Relaxed structures: amorphous Ta43Zr43Ti14 oxide

A learned potential made each cell by melting and quenching, and DFT then relaxed it at 0 K.

A cell of the glass, with its volume free (O71Ta14Ti4Zr14), relaxed in r2SCAN+rVV10:
103
Lattice="11.0961 0 0 0 11.0961 0 0 0 11.0961" pbc="T T T"
O 7.886 2.449 0.037
O 5.545 6.064 0.334
Ta 7.551 6.764 0.35
O 2.688 0.149 0.414
O 10.213 1.582 0.628
O 4.244 9.08 0.7
O 9.34 7.331 0.893
O 1.028 8.9 1.143
Zr 9.17 3.367 1.203
Ta 5.313 4.343 1.29
O 10.109 10.396 1.306
O 7.306 4.649 1.404
Ta 2.658 9.776 1.564
O 3.794 3.051 1.713
O 1.172 4.831 1.675
Zr 4.787 7.429 1.756
O 6.833 7.37 2.13
Ta 10.446 8.394 2.066
O 4.042 5.53 2.248
Ta 10.703 0.887 2.403
O 2.946 7.947 2.552
O 1.342 0.325 2.713
O 10.842 2.773 2.707
O 9.345 4.821 2.675
O 11.027 6.744 3.047
O 8.866 8.956 3.04
O 8.221 2.563 3.07
Ti 0.06 4.777 3.126
O 5.734 3.871 3.16
O 3.449 10.27 3.319
Ti 7.539 4.351 3.441
O 9.518 0.486 3.841
Zr 3.376 4.134 3.78
O 5.197 8.14 3.771
O 0.167 8.988 3.815
Zr 7.302 8.024 4.073
O 7.52 5.974 4.262
O 1.396 4.362 4.418
Ta 3.378 8.436 4.417
Zr 2.352 0.466 4.648
O 3.144 2.355 4.693
O 2.061 7.092 4.727
Ti 8.694 2.013 4.874
Zr 9.754 9.805 5.039
O 4.353 5.337 5.097
O 10.3 5.384 5.082
Ta 0.207 7.163 5.084
O 9.219 7.695 5.163
O 7.607 9.853 5.151
O 7.894 3.735 5.269
O 0.492 0.278 5.395
O 2.407 9.679 5.459
O 10.127 2.439 5.858
O 7.328 1.433 6.023
O 6.721 7.416 6.097
Zr 8.468 6.011 6.242
O 4.065 7.948 6.212
O 0.013 8.687 6.286
O 5.062 10.318 6.297
Zr 0.323 4.147 6.54
Ta 5.16 6.324 6.487
O 3.026 0.676 6.702
O 4.99 2.923 6.714
Ti 6.746 3.191 6.827
O 0.727 6.225 6.824
Ta 6.774 10.625 6.767
O 9.401 10.896 6.781
O 6.667 5.097 6.964
O 2.488 4.314 7.058
O 1.113 2.286 7.22
Ta 11.043 0.719 7.262
Ta 3.195 2.509 7.255
O 9.522 4.554 7.406
Zr 3.147 9.698 7.426
O 9.375 7.128 7.86
O 1.036 10.458 7.97
O 4.276 6.134 8.102
O 7.032 9.353 8.107
O 2.074 8.081 8.167
Zr 11.085 8.395 8.336
O 6.284 0.632 8.405
Zr 2.241 6.029 8.414
O 7.227 3.016 8.535
O 0.648 4.453 8.868
O 10.229 1.115 9.036
O 3.504 2.244 9.033
O 4.252 9.676 9.011
Zr 9.857 5.548 9.13
O 0.315 6.828 9.577
O 10.211 9.544 9.786
Zr 6.003 9.914 9.785
Ta 6.615 1.864 9.942
O 8.045 5.69 10.011
O 7.807 0.058 10.349
O 2.646 5.401 10.332
Ta 9.656 0.057 10.497
O 6.896 8.305 10.691
O 5.294 0.65 10.779
O 5.359 3.207 10.772
Ta 1.161 4.398 10.871
O 1.67 2.663 10.981
O 10.266 4.461 10.989
Zr 3.567 1.88 11.086

A cell of the glass, with its volume free (O71Ta14Ti5Zr13), relaxed in r2SCAN+rVV10:
103
Lattice="11.0979 0 0 0 11.0979 0 0 0 11.0979" pbc="T T T"
O 7.906 2.789 0.065
O 2.061 3.337 0.077
Ta 9.837 9.818 0.114
O 3.227 0.621 0.372
O 0.375 8.706 0.649
Ta 1.612 1.444 0.66
Zr 5.927 2.626 0.796
O 5.312 9.989 1.014
Zr 8.698 4.505 1.097
O 0.465 11.04 1.116
O 6.658 4.472 1.514
O 4.129 7.084 1.714
O 11.048 5.336 1.788
Zr 6.163 6.424 1.938
O 8.341 6.341 2.1
O 9.607 9.75 2.07
O 6.209 0.99 2.209
O 6.849 8.35 2.214
O 4.659 2.977 2.34
O 1.375 2.057 2.385
O 2.283 8.952 2.497
Ta 0.496 9.57 2.589
O 9.005 3.411 2.804
Ta 6.126 10.169 2.799
Zr 8.728 8.124 3.098
O 10.86 7.922 3.335
Ta 3.403 7.804 3.493
O 4.766 9.09 3.509
Ta 0.458 5.549 3.579
O 2.159 6.31 3.628
O 7.757 10.014 3.778
Zr 5.168 1.983 3.914
O 5.166 6.385 3.876
O 0.658 10.904 3.904
O 1 3.894 4.168
Zr 1.096 1.777 4.323
O 5.579 0.04 4.498
O 3.168 1.743 4.642
Ta 8.608 3.17 4.609
O 7.315 4.754 4.629
O 10.049 5.606 4.716
O 7.251 1.934 4.803
O 8.314 7.51 4.95
O 10.275 2.317 5.13
O 2.771 8.409 5.186
O 4.855 3.566 5.331
Ta 5.493 5.32 5.411
Ti 7.154 10.682 5.572
O 9.035 10.615 5.894
Ta 8.557 5.993 6.013
O 6.583 9.051 5.991
O 3.97 6.071 6.296
O 9.048 4.054 6.379
O 1.251 2.224 6.633
Zr 3.419 2.302 6.629
Ti 10.96 3.631 6.721
O 1.133 5.072 6.717
O 0.357 9.23 6.71
O 6.702 5.798 6.83
O 2.577 0.198 6.884
Zr 2.541 9.25 6.929
O 5.103 1.538 7.118
Ta 9.915 9.96 7.372
O 9.412 6.571 7.517
O 4.423 8.899 7.538
O 6.842 11.004 7.453
Ta 2.629 5.769 7.65
O 3.607 3.998 7.767
Ta 6.274 9.067 7.919
O 10.544 0.539 8.028
O 1.991 7.528 8.116
O 8.416 8.976 8.087
Ta 1.33 0.806 8.335
O 8.243 1.843 8.42
O 10.662 3.292 8.369
Ta 6.391 1.679 8.511
O 6.284 3.556 8.508
O 6.738 7.374 8.767
O 2.857 1.913 8.882
O 1.762 10.191 8.996
O 1.858 4.839 9.233
O 4.109 6.156 9.187
Zr 6.137 5.449 9.305
Zr 8.892 7.296 9.406
O 10.505 9.17 9.41
O 5.8 9.94 9.539
Ti 3.233 3.588 9.677
Zr 9.538 2.175 9.864
O 10.836 6.614 10.009
Zr 1.245 8.276 9.996
O 0.553 1.446 10.098
O 5.591 1.28 10.217
O 8.055 5.561 10.182
O 3.39 8.839 10.493
O 4.778 3.898 10.588
O 9.163 0.344 10.667
Ti 4.523 10.466 10.687
Zr 0.708 5.092 10.926
Ti 3.92 7.134 10.931
O 10.248 3.786 10.988
O 8.522 8.527 11.018
O 5.732 6.539 11.071
O 2.147 6.64 11.077

A cell of the glass, with its volume free (O71Ta14Ti4Zr14), relaxed in r2SCAN+rVV10:
103
Lattice="10.9187 0 0 0 10.9187 0 0 0 10.9187" pbc="T T T"
O 10.366 4.135 0.116
O 7.878 10.847 0.149
O 3.365 3.123 0.425
O 8.66 8.388 0.398
O 7.589 3.487 0.469
Zr 5.451 3.576 0.55
Zr 7.232 6.857 0.672
Zr 10.52 6.017 0.786
O 5.246 7.74 0.798
O 0.647 7.911 0.757
O 1.87 5.367 1.085
O 10.212 10.19 1.182
Ta 1.19 10.116 1.284
O 6.133 1.532 1.411
O 1.734 0.93 1.48
O 8.6 5.837 1.857
Ti 8.627 9.371 2.075
Zr 3.033 2.216 2.322
O 5.914 5.868 2.286
O 7.085 8.353 2.419
O 4.719 3.551 2.538
O 10.842 5.474 2.684
Ta 5.179 7.718 2.658
O 8.168 0.101 2.766
Ta 7.324 1.756 2.949
O 1.839 9.447 2.91
O 3.314 7.16 2.996
O 1.85 3.438 3.075
Zr 1.915 5.43 3.106
O 9.713 8.53 3.287
O 9.173 2.521 3.362
O 7.083 3.785 3.435
Zr 9.124 4.696 3.523
O 4.598 9.292 3.649
O 3.576 0.997 3.86
Ta 5.467 4.851 3.884
O 6.217 1.122 4.246
O 1.134 7.017 4.411
O 3.599 4.978 4.461
O 5.775 6.808 4.47
Ta 2.587 8.48 4.49
O 0.525 1.087 4.666
O 10.828 4.03 4.722
Ti 4.874 10.805 4.805
O 9.388 6.211 4.872
Ta 10.269 7.911 4.974
Ta 10.045 2.193 5.17
O 0.929 9.092 5.53
O 3.201 10.058 5.532
Zr 2.305 1.09 5.647
O 8.69 1.016 5.716
O 8.596 3.879 5.692
O 5.778 4.477 5.759
O 3.607 7.482 5.758
O 2.577 2.945 5.939
O 9.33 9.286 5.959
O 6.206 9.632 5.967
O 4.539 1.059 6.261
Zr 5.511 7.67 6.424
Zr 3.393 4.671 6.539
Zr 10.635 5.047 6.505
O 10.69 2.732 6.95
O 7.276 6.466 6.935
Zr 7.901 10.5 6.927
Ta 7.303 4.331 7.005
O 1.6 5.312 6.96
O 10.332 7.183 6.96
O 6.773 2.462 7.142
O 1.22 0.502 7.376
Zr 0.278 9.558 7.409
O 4.793 6.043 7.655
Ta 5.15 1.783 7.903
O 4.228 3.339 7.863
O 9.223 4.915 7.996
O 9.702 0.019 8.061
O 4.846 8.503 8.321
O 2 8.913 8.315
Zr 8.583 7.072 8.428
O 8.179 9.039 8.402
O 6.629 0.316 8.604
O 3.864 0.356 8.632
Ta 0.176 1.682 8.664
O 7.085 4.314 8.899
O 10.564 8.504 9.204
O 9.355 2.335 9.274
O 1.324 2.961 9.344
Ti 3.687 9.644 9.254
Ta 4.844 6.613 9.464
O 6.736 7.181 9.533
O 3.444 5.101 9.578
O 0.875 6.037 9.777
O 5.469 2.182 9.93
Ta 1.407 7.812 9.923
O 0.238 0.301 10.006
Ta 8.746 3.967 9.994
Zr 9.417 10.051 10.044
O 3.303 7.548 10.066
O 8.865 6.042 10.259
Ti 2.167 4.315 10.444
Ta 6.196 0.465 10.504
O 2.274 9.647 10.73
O 4.931 10.106 10.73
O 5.651 5.406 10.793

A cell of the glass, with its volume free (O66Ta12Ti5Zr13), relaxed in r2SCAN+rVV10:
96
Lattice="10.6487 0 0 0 10.6487 0 0 0 10.6487" pbc="T T T"
Ta 5.763 7.709 0.332
Ta 9.314 9.914 0.328
Ta 1.749 10.57 0.415
Zr 6.34 0.746 0.535
Ta 8.826 6.009 0.548
O 1.861 1.863 0.574
O 6.708 2.776 0.641
Ta 0.94 7.183 0.607
Ta 3.775 5.307 0.747
O 3.84 7.305 0.78
O 9.781 7.997 0.858
O 7.36 7.033 1.127
O 5.465 4.953 1.474
O 7.734 9.945 1.505
Zr 0.727 3.638 1.591
O 8.279 4.418 1.555
O 10.474 5.632 1.551
O 2.841 9.848 1.719
O 0.218 10.358 1.718
O 2.774 3.921 1.88
O 1.61 7.574 2.241
O 5.469 8.477 2.168
O 5.6 0.649 2.371
O 10.104 2.318 2.433
Ta 6.613 3.923 2.571
O 3.603 5.929 2.886
Zr 3.563 7.998 2.892
O 7.38 2.325 3.32
O 4.81 3.286 3.361
Zr 6.862 9.727 3.395
O 1.068 4.112 3.613
Zr 1.225 10.481 3.601
O 3.048 1.1 3.691
Ti 4.736 1.428 3.852
Ta 3.007 4.363 3.897
O 6.893 5.164 3.906
O 8.513 0.047 4.129
Ta 9.141 2.031 4.082
O 2.634 9.236 4.199
O 7.061 8.049 4.387
O 9.304 6.522 4.69
O 0.093 9.333 4.709
O 5.363 10.408 4.688
O 0.254 1.298 4.83
O 9.214 3.748 4.767
Ti 7.58 6.479 5.022
O 4.184 7.58 5.005
O 2.022 5.779 5.084
Zr 10.642 5.119 5.247
O 2.876 3.003 5.397
O 4.338 4.929 5.426
O 5.626 2.159 5.727
Zr 3.911 9.498 5.841
Zr 9.588 10.201 6.022
O 8.418 1.518 6.094
Ta 3.306 6.485 6.438
Ti 4.568 3.379 6.472
O 2.512 0.093 6.584
O 0.43 3.694 6.666
Zr 1.545 2.003 6.751
O 8.057 9.011 6.836
O 7.589 6.203 6.91
O 2.578 8.148 7.072
Ti 7.172 2.188 7.216
O 10.301 5.942 7.174
O 0.189 0.536 7.337
O 4.928 6.356 7.439
O 10.479 8.647 7.397
O 5.044 9.175 7.41
O 6.032 3.87 7.631
O 3.646 2.293 7.727
O 2.39 5.406 7.771
Zr 9.056 7.382 7.965
Zr 1.425 9.639 8.075
O 6.677 0.872 8.325
Zr 6.699 9.483 8.268
Ti 6.275 5.718 8.371
O 8.384 2.898 8.461
Zr 0.69 4.73 8.517
O 1.435 2.791 8.729
O 6.995 7.424 9.053
O 2.61 0.228 9.32
O 8.615 9.167 9.438
Ta 3.195 2.203 9.597
O 10.086 6.385 9.645
O 7.829 5.017 9.798
O 0.147 10.479 9.867
O 5.192 6.085 9.974
O 3.774 3.914 10.073
O 1.626 8.552 10.116
O 5.825 9.465 10.245
Ta 8.389 3.085 10.301
O 4.624 1.331 10.416
O 10.203 3.687 10.444
O 8.477 1.116 10.605
O 1.836 5.563 10.605

A cell of the glass, with its volume free (O71Ta14Ti4Zr14), relaxed in r2SCAN+rVV10:
103
Lattice="10.9244 0 0 0 10.9244 0 0 0 10.9244" pbc="T T T"
O 3.271 8.473 0.026
O 0.083 9.767 0.083
O 7.939 2.272 0.202
Ta 7.031 0.631 0.329
Zr 7.423 4.241 0.264
O 6.066 9.716 0.287
O 5.834 7.353 0.543
Ta 1.8 10.626 0.634
O 5.328 1.356 0.763
O 1.132 1.332 1.022
Ti 10.769 2.84 1.035
Zr 4.116 4.057 1.229
O 10.275 6.508 1.154
O 8.416 8.618 1.278
Ta 4.702 8.757 1.269
O 3.602 10.651 1.323
Zr 10.358 8.521 1.636
O 6.027 4.202 1.913
O 7.729 0.247 2.032
O 1.586 9.09 1.968
O 0.499 4.085 2.101
O 9.867 1.823 2.152
O 8.425 4.274 2.475
O 4.353 7.41 2.538
O 3.373 2.58 2.6
Ta 4.288 0.838 2.872
Zr 10.08 5.49 2.93
O 5.292 9.941 2.87
O 10.297 10.119 2.897
O 5.848 2.004 3.215
O 3.476 5.02 3.16
Ta 9.039 0.498 3.399
O 8.502 6.733 3.404
O 0.168 7.433 3.416
O 2.467 0.257 3.578
Ta 6.883 3.57 3.641
Ti 1.476 8.646 3.764
O 8.308 2.261 4.163
Ti 2.599 3.551 4.233
O 5.943 5.313 4.202
Ta 4.28 6.478 4.19
O 1.053 2.59 4.495
O 2.845 7.815 4.49
O 6.027 7.752 4.513
O 8.048 10.155 4.49
O 4.655 0.394 4.811
Zr 6.15 9.843 4.816
Ti 1.234 0.694 4.878
O 10.604 4.91 4.91
Ta 7.534 6.562 4.949
O 10.236 0.942 5.035
O 0.711 9.656 5.131
O 8.088 4.644 5.232
O 3.625 2.677 5.361
Zr 9.87 2.993 5.384
O 2.236 4.997 5.435
O 6.182 3.056 5.511
O 8.652 7.679 5.94
O 4.306 6.553 6.126
Ta 5.014 1.692 6.321
O 6.591 0.52 6.371
O 2.001 0.626 6.446
Zr 10.255 8.821 6.377
Ta 0.821 5.295 6.637
O 0.377 7.115 6.575
O 5.695 9.111 6.707
O 8.678 2.804 7.013
O 6.709 6.135 6.973
O 0.195 3.47 7.078
Zr 7.062 4.082 7.152
O 8.862 9.927 7.511
Ta 5.251 7.321 7.568
O 4.321 0.532 7.804
O 5.558 2.884 7.825
O 0.545 9.585 7.935
Zr 2.581 10.278 7.897
Zr 6.915 10.266 8.042
O 3.381 8.408 8.072
O 2.019 5.373 8.242
O 3.135 2.793 8.373
O 10.174 5.358 8.404
Zr 9.714 3.215 8.798
O 6.542 8.359 8.86
O 7.787 4.019 9.042
O 4.61 6.319 8.979
O 9.946 1.254 9.214
O 6.369 0.852 9.322
Zr 10.017 10.247 9.256
Ta 2.26 3.884 9.543
Zr 4.725 2.074 9.574
Zr 2.783 7.051 9.616
O 9.292 7.996 9.641
O 2.305 10.913 9.746
O 0.635 3.157 9.981
O 0.806 6.964 10.012
Ta 9.97 6.246 10.075
O 8.095 10.19 10.055
O 5.464 3.795 10.46
O 7.958 6.222 10.661
Ta 7.41 8.169 10.677
O 9.621 4.237 10.826
O 2.958 5.271 10.838
O 3.182 2.749 10.883

A cell of the glass, with its volume free (O71Ta14Ti4Zr14), relaxed in r2SCAN+rVV10:
103
Lattice="11.0897 0 0 0 11.0897 0 0 0 11.0897" pbc="T T T"
Zr 9.458 0.832 0.162
O 0.852 0.886 0.244
O 5.893 6.608 0.39
O 7.215 0.52 0.527
O 3.622 5.042 0.565
O 1.119 6.78 0.63
Ti 1.727 8.733 0.671
Ta 6.583 2.287 1.11
O 5.562 9.491 1.138
O 8.617 2.501 1.168
O 0.094 9.155 1.24
O 4.728 1.908 1.322
O 2.09 2.972 1.29
Zr 9.928 7.586 1.395
O 8.303 9.128 1.356
O 6.019 4.162 1.458
Zr 0.941 4.779 1.555
O 10.308 0.731 2.018
Zr 3.94 3.659 2.015
Ta 0.967 1.578 2.085
O 8.121 6.511 2.083
O 2.784 9.119 2.126
Zr 6.24 6.012 2.309
O 10.951 3.212 2.371
O 10.617 5.96 2.528
Ta 4.566 9.157 2.682
O 4.798 7.318 2.823
O 2.424 5.149 2.876
O 6.882 2.217 3.031
O 2.175 0.652 3.152
Zr 9.082 2.124 3.2
Ti 8.268 9.517 3.177
O 8.468 0.128 3.481
O 9.458 8.198 3.575
O 8.463 4.137 3.797
O 5.025 4.657 3.755
O 6.555 9.046 3.775
O 4.859 10.831 3.83
O 3.141 2.938 3.89
Zr 9.137 6.025 3.934
O 10.827 1.672 4.359
O 7.003 6.275 4.556
Zr 3.544 1.144 4.685
Zr 6.525 3.452 4.715
Zr 3.028 4.839 4.777
O 3.749 8.883 4.821
O 0.888 3.969 5.131
O 1.77 6.51 5.214
O 5.183 2.207 5.257
O 8.117 2.164 5.345
Ta 5.911 9.965 5.403
O 9.892 6.073 5.76
O 7.571 10.63 5.947
Ta 0.453 2.243 5.955
O 4.153 6.414 6.034
O 2.072 1.372 6.106
Ta 2.741 7.964 6.055
O 1.125 9.063 6.081
Ta 6.119 6.447 6.191
O 5.866 8.398 6.365
O 4.779 0.004 6.519
O 6.261 4.498 6.633
Zr 0.421 5.453 6.558
O 2.688 4.297 6.817
O 10.197 1.019 6.896
Ta 8.352 1.131 6.854
O 10.986 3.529 7.422
O 7.451 6.706 7.424
O 1.268 7.05 7.701
O 2.979 8.933 7.8
O 8.219 2.898 7.861
Ta 0.595 9.042 7.923
O 9.894 8.584 7.962
Ti 5.202 0.686 8.207
O 7.022 0.689 8.19
O 4.99 2.528 8.202
O 10.468 5.779 8.457
Zr 3.299 3.791 8.556
O 0.795 10.805 8.604
Ta 6.686 3.811 8.687
O 3.561 0.161 8.914
Zr 8.726 7.146 8.876
O 4.842 7.605 8.991
Zr 9.887 3.799 9.142
O 5.086 4.925 9.122
O 2.146 2.377 9.275
O 8.082 4.969 9.342
O 2.482 5.536 9.433
Ta 3.907 9.223 9.47
O 5.62 10.155 9.585
Ti 1.855 0.632 9.767
O 9.985 1.994 9.796
Ta 0.781 6.383 9.753
O 0.996 8.342 9.76
O 7.418 8.116 9.97
O 8.789 10.369 10.148
O 6.641 2.839 10.255
Ta 4.438 6.298 10.437
O 0.152 4.619 10.595
O 9.905 7.006 10.568
O 2.569 10.12 10.72
O 3.388 7.876 10.892
Ta 7.151 9.729 10.879
